Relaxed structures from a DFT study of gaseous ZrF(OH)3; name: fluorotrihydroxozirconium

They can include metastable forms and fragments. An ion may have rearranged or come apart. Learned potentials proposed many of the starting structures.

The neutral form of ZrF(OH)3 (1 F, 3 H, 3 O and 1 Zr atoms, singlet), relaxed in ωB97X-D3(BJ):
8
pbc="F F F"
Zr 0.343 0.072 -0.12
F 2.13 0.462 -0.725
O 0.446 -0.765 1.61
H 0.404 -1.092 2.503
O -0.638 1.724 -0.01
H -1.22 2.477 0.011
O -0.481 -1.118 -1.389
H -0.985 -1.759 -1.88

The cation of ZrF(OH)3 (1 F, 3 H, 3 O and 1 Zr atoms, charge +1, doublet), relaxed in ωB97X-D3(BJ):
8
pbc="F F F"
Zr 0.341 -0.021 -0.555
F 1.793 0.584 -1.572
O 0.608 -0.337 1.436
H 1.116 0.046 2.169
O -0.521 1.414 0.57
H -1.282 1.538 1.157
O -0.78 -1.286 -1.352
H -1.275 -1.938 -1.853
